Relaxed structures: Pnma SrRuO3(010) on P-4m2 Ga2AsP(001) [zincblende (100)]

1 cell of SrRuO3(010) on 2 of Ga2AsP(001), with [001] along [110]; the film is strained by +0.0% and −0.6% in the plane and +0.3% along its normal. The learned potential PET-MAD placed the film on the substrate, for up to three pairs of terminations. DFT then relaxed up to 6 Å on each side of the interface, with the rest of the substrate held and the rest of the film rigid, and the same atoms of each slab alone.

The strained slab of Pnma SrRuO3(010) alone (18 O, 6 Ru and 6 Sr atoms), relaxed in r2SCAN+rVV10:
30
Lattice="3.9122 3.9122 0 -3.9122 3.9122 0 0 0 24" pbc="T T F"
O 2.075 3.906 7.025
O -0.025 5.718 7.025
Ru 1.958 1.994 7.304
Ru 1.886 5.835 7.304
O -0.029 2.078 7.46
O -2.109 3.909 7.461
Sr -0.066 0.091 9.108
Sr -0.122 3.947 9.108
O 1.712 5.58 9.212
O -1.7 6.081 9.212
O -0.015 2.187 10.907
O -2.219 3.895 10.907
Ru 1.932 1.932 11.164
Ru 1.948 5.86 11.164
O 2.184 3.897 11.386
O -0.017 5.608 11.385
O 1.713 1.735 13.097
O -1.767 2.168 13.097
Sr 0.087 3.819 13.097
Sr 0.062 7.705 13.097
O 2.171 3.893 14.84
O -0.012 5.621 14.84
Ru -1.969 5.849 15.066
Ru 1.943 5.849 15.066
O -0.014 2.165 15.292
O -2.197 3.894 15.292
Sr -0.113 3.968 17.035
Sr 3.825 3.994 17.035
O 1.741 5.619 17.035
O -1.739 6.051 17.035

The interface (8 As, 16 Ga, 18 O, 8 P, 6 Ru and 6 Sr atoms), relaxed in r2SCAN+rVV10:
62
Lattice="3.9122 3.9122 0 -3.9122 3.9122 0 0 0 46.08" pbc="T T F"
Ga -0.003 5.868 6.989
P -1.734 1.958 7.103
P 1.727 1.96 7.106
Ga -1.958 3.914 8.532
Ga 1.952 3.914 8.535
As -0.003 0.003 9.995
As -0.002 3.91 9.996
Ga 0 1.956 11.419
Ga 0 5.868 11.419
P -1.956 1.956 12.761
P 1.956 1.956 12.761
Ga -1.956 3.912 14.103
Ga 1.956 3.912 14.103
As 0 0 15.542
As 0 3.912 15.542
Ga 0 1.956 16.981
Ga 0 5.868 16.981
P -1.956 1.956 18.322
P 1.956 1.956 18.322
Ga -1.956 3.912 19.664
Ga 1.956 3.912 19.664
As 0 0 21.103
As 0 3.912 21.103
Ga -0.001 1.956 22.52
Ga -0.008 5.869 22.554
P 1.922 1.948 23.88
P -1.932 1.964 23.868
Ga -1.961 3.903 25.25
Ga 1.949 3.922 25.211
As 0.008 4.252 26.671
As -0.034 7.481 26.666
Ga 0.074 1.953 27.186
O 0.292 1.934 29.011
O -1.95 3.624 29.158
Ru -0.019 3.982 29.23
Ru 0.011 7.72 29.224
O 1.953 4.102 29.461
O -0.225 5.851 29.5
O 0.189 0.223 31.235
Sr 1.858 2.041 31.168
O -0.157 3.619 31.237
Sr 1.894 5.907 31.177
O -0.251 5.843 32.923
O 1.957 4.141 32.971
Ru 0.008 3.892 33.172
Ru -0.003 7.795 33.169
O 0.24 1.932 33.416
O -1.956 3.644 33.396
Sr -1.849 1.853 35.12
O 0.208 4.114 35.12
Sr -1.875 5.739 35.12
O -0.224 7.594 35.12
O 0.235 1.926 36.863
O -1.949 3.655 36.863
Ru 0.007 3.883 37.089
Ru 0.007 7.795 37.089
O 1.962 4.111 37.315
O -0.221 5.84 37.315
Sr 1.888 2.027 39.058
O -0.195 3.653 39.058
O -3.675 4.085 39.058
Sr 1.862 5.914 39.058

The interface (8 As, 16 Ga, 18 O, 8 P, 6 Ru and 6 Sr atoms), relaxed in r2SCAN+rVV10:
62
Lattice="3.9122 3.9122 0 -3.9122 3.9122 0 0 0 46.08" pbc="T T F"
Ga -1.956 3.915 6.811
As 0.32 3.918 6.924
As 3.59 3.916 6.93
Ga -0.001 1.961 8.453
Ga 0.001 5.872 8.456
P -1.954 1.963 9.83
P -1.957 5.862 9.83
Ga -1.956 3.912 11.161
Ga 1.956 3.912 11.161
As 0 0 12.6
As 0 3.912 12.6
Ga 0 1.956 14.039
Ga 0 5.868 14.039
P -1.956 1.956 15.38
P 1.956 1.956 15.38
Ga -1.956 3.912 16.722
Ga 1.956 3.912 16.722
As 0 0 18.161
As 0 3.912 18.161
Ga 0 1.956 19.6
Ga 0 5.868 19.6
P -1.956 1.956 20.941
P 1.956 1.956 20.941
Ga -1.966 3.914 22.275
Ga 1.955 3.911 22.271
As -0.003 3.916 23.69
As 3.902 3.91 23.706
Ga -0.002 1.968 25.124
Ga -0.001 5.858 25.136
P -1.959 2.141 26.538
P -1.973 5.663 26.51
Ga 2.007 3.898 27.198
O 2.095 3.825 29.088
Sr 0.143 2.048 29.307
O -1.511 4.048 29.303
Sr 0.152 5.954 29.314
O 0.253 0.279 30.97
O 1.922 5.874 31.004
Ru -1.697 3.926 31.17
Ru 2.207 3.93 31.201
O 0.249 3.623 31.369
O -1.421 5.882 31.357
Sr 0.347 1.883 33.163
O -1.912 3.749 33.18
O 2.386 4.107 33.16
Sr 0.317 5.773 33.168
O 0.236 3.686 34.882
O -1.492 5.87 34.882
Ru -1.72 3.914 35.108
Ru 2.192 3.914 35.108
O -1.948 1.959 35.334
O -3.677 4.142 35.334
Sr 0.135 2.033 37.077
O 1.99 3.684 37.077
O -1.49 4.116 37.077
Sr 0.161 5.971 37.077
O -1.948 1.959 38.819
O -3.677 4.142 38.819
Ru -1.72 3.914 39.045
Ru 2.192 3.914 39.045
O 0.236 3.686 39.271
O -1.492 5.87 39.271

The strained slab of Pnma SrRuO3(010) alone (18 O, 6 Ru and 6 Sr atoms), relaxed in r2SCAN+rVV10:
30
Lattice="3.9122 3.9122 0 -3.9122 3.9122 0 0 0 24" pbc="T T F"
O 2.086 3.786 6.945
O -1.574 4.038 6.945
Sr 0.191 2.082 7.139
Sr 0.13 5.933 7.139
O 0.245 0.277 8.757
O 1.934 5.879 8.757
Ru -1.715 3.923 8.921
Ru 2.201 3.927 8.921
O 0.244 3.643 9.1
O -1.431 5.879 9.101
Sr 0.343 1.891 10.937
O -1.897 3.757 10.925
O 2.367 4.109 10.925
Sr 0.32 5.78 10.937
O 0.244 3.696 12.645
O -1.484 5.879 12.645
Ru -1.712 3.924 12.871
Ru 2.2 3.924 12.871
O -1.94 1.968 13.097
O -3.669 4.152 13.097
Sr 0.143 2.042 14.84
O 1.998 3.693 14.84
O -1.482 4.126 14.84
Sr 0.169 5.98 14.84
O -1.94 1.968 16.583
O -3.669 4.152 16.583
Ru -1.712 3.924 16.809
Ru 2.2 3.924 16.809
O 0.244 3.696 17.035
O -1.484 5.879 17.035
